Relaxed structures from a DFT study of the etch step SOCl2(g) → Cl (on 1 Si) + SOCl (on 1 N), with the surface's N-Si parted (SOCl2 breaking its S-Cl bond) on bare β-Si3N4(10-10)

They can include metastable forms, forms that only their symmetry keeps from distorting, and reference structures, such as a clean host or a free molecule. Many lattices were held, and may come from another functional. Learned potentials proposed many of the starting structures, and made any amorphous part.

A slab (2 Cl, 12 H, 48 N, 1 O, 1 S and 36 Si atoms), relaxed in r2SCAN+rVV10 with the first 48 atoms held:
100
Lattice="11.5584 0 0 -1.5723 11.451 0 0 0 22.5" pbc="T T F"
H 10.957 0.417 6
H 8.768 2.325 6
H 6.58 4.234 6
H 4.391 6.142 6
H 2.203 8.051 6
H 0.014 9.96 6
H 4.838 0.961 7.159
H 2.649 2.869 7.159
H 0.461 4.778 7.159
H 9.831 6.686 7.159
H 7.642 8.595 7.159
H 5.454 10.504 7.159
Si 10.872 0.317 7.477
Si 8.683 2.225 7.477
Si 6.495 4.134 7.477
Si 4.306 6.042 7.477
Si 2.118 7.951 7.477
Si -0.071 9.859 7.477
N 5.232 0.477 7.955
N 9.247 0.663 7.975
N 3.044 2.386 7.955
N 7.058 2.571 7.975
N 0.855 4.294 7.955
N 4.87 4.48 7.975
N 10.225 6.203 7.955
N 2.681 6.388 7.975
N 8.037 8.111 7.955
N 0.493 8.297 7.975
N 5.848 10.02 7.955
N 9.863 10.205 7.975
N 0.355 1.511 8.179
N 9.725 3.42 8.179
N 7.536 5.328 8.179
N 5.348 7.237 8.179
N 3.159 9.145 8.179
N 0.971 11.054 8.179
Si 1.998 1.187 8.629
Si -0.191 3.095 8.629
Si 9.18 5.003 8.629
Si 6.991 6.912 8.629
Si 4.803 8.82 8.629
Si 2.614 10.729 8.629
Si 6.138 1.516 8.997
Si 3.95 3.425 8.997
Si 1.761 5.333 8.997
Si -0.427 7.242 8.997
Si 8.943 9.15 8.997
Si 6.754 11.059 8.997
N 7.297 0.632 9.909
N 5.076 2.533 9.912
N 2.897 4.428 9.926
N 0.691 6.329 9.924
N 10.065 8.227 9.91
N 7.841 10.116 9.938
N 2.789 10.878 10.338
N -0.06 3.219 10.357
N 9.16 4.968 10.447
N 7.131 7.057 10.359
N 4.932 8.938 10.374
N 1.952 1.102 10.465
Si 6.158 8.152 11.287
Si 3.439 0.461 11.405
Si 1.163 2.475 11.387
Si 10.608 4.343 11.378
Si 8.366 6.311 11.37
Si 3.965 10.089 11.358
Si 8.057 10.314 11.628
Si 7.331 0.697 11.661
Si 5.168 2.594 11.667
Si 2.951 4.498 11.689
Si 0.757 6.455 11.696
Si 10.225 8.367 11.656
Si -0.659 11.314 11.845
N 6.92 2.411 11.932
Si 8.018 3.658 11.893
N 9.754 10.072 11.904
N 9.061 0.445 12.046
N 2.486 6.167 12.047
N 0.329 8.108 12.048
N 4.678 4.263 12.067
Si 3.529 7.416 12.188
N 0.177 1.312 12.338
Si 10.13 1.65 12.327
N 9.577 3.204 12.336
N 7.365 5.156 12.324
Si 5.742 5.471 12.316
N 5.166 7.039 12.267
N 2.967 8.949 12.308
N 0.85 10.807 12.322
N 4.245 1.476 12.368
N 2.017 3.389 12.394
N -0.217 5.354 12.383
N 9.162 7.326 12.352
N 7.095 9.103 12.38
N 4.887 10.979 12.355
Si 1.329 9.247 12.818
S 7.679 8.573 13.919
O 6.911 7.416 14.327
Cl 1.256 9.051 14.837
Cl 6.848 10.218 15.086
